Relaxed structures from a DFT study of gaseous HfCl3(OtBu); name: (tert-butoxo)trichlorohafnium

They can include metastable forms and fragments. An ion may have rearranged or come apart. Learned potentials proposed many of the starting structures.

The neutral form of HfCl3(OtBu) (4 C, 3 Cl, 9 H, 1 Hf and 1 O atoms, singlet), relaxed in ωB97X-D3(BJ):
18
pbc="F F F"
Hf 0.004 -2.11 1.721
Cl 1.048 -3.914 0.651
Cl -2.207 -2.65 2.275
Cl 1.204 -1.488 3.634
C 0.7 -0.013 -1.638
C -0.006 0.446 -0.363
C -1.461 0.827 -0.635
C 0.752 1.582 0.32
O -0.017 -0.664 0.541
H 0.165 -0.863 -2.088
H 1.73 -0.328 -1.413
H 0.737 0.805 -2.373
H -1.966 1.108 0.302
H -1.512 1.68 -1.328
H -2.003 -0.02 -1.083
H 1.783 1.271 0.551
H 0.254 1.866 1.26
H 0.793 2.466 -0.335

The cation of HfCl3(OtBu) (4 C, 3 Cl, 9 H, 1 Hf and 1 O atoms, charge +1, doublet), relaxed in ωB97X-D3(BJ):
18
pbc="F F F"
Hf -0.988 -2.538 0.08
Cl -3.127 -3.118 -0.512
Cl -0.409 -3.126 2.221
Cl 0.596 -3.195 -1.455
C 0.43 0.752 -1.545
C -0.003 0.525 0.152
C 1.311 0.217 0.847
C -0.711 1.818 0.521
O -0.824 -0.514 0.032
H 1.099 1.618 -1.473
H -0.513 0.95 -2.066
H 0.923 -0.179 -1.847
H 1.083 0.02 1.909
H 2.002 1.069 0.793
H 1.799 -0.674 0.424
H -1.016 1.723 1.578
H -1.614 1.973 -0.085
H -0.038 2.68 0.427

The anion of HfCl3(OtBu) (4 C, 3 Cl, 9 H, 1 Hf and 1 O atoms, charge -1, doublet), relaxed in ωB97X-D3(BJ):
18
pbc="F F F"
Hf 0.104 -2.039 1.809
Cl 1.867 -3.15 0.522
Cl -2.156 -2.101 2.732
Cl 1.195 -2.501 3.957
C 0.576 -0.085 -1.689
C -0.112 0.395 -0.404
C -1.507 0.952 -0.713
C 0.746 1.46 0.291
O -0.259 -0.702 0.453
H -0.039 -0.859 -2.175
H 1.55 -0.536 -1.446
H 0.727 0.747 -2.398
H -2.003 1.26 0.221
H -1.451 1.821 -1.392
H -2.125 0.172 -1.185
H 1.738 1.045 0.532
H 0.268 1.771 1.234
H 0.88 2.349 -0.348
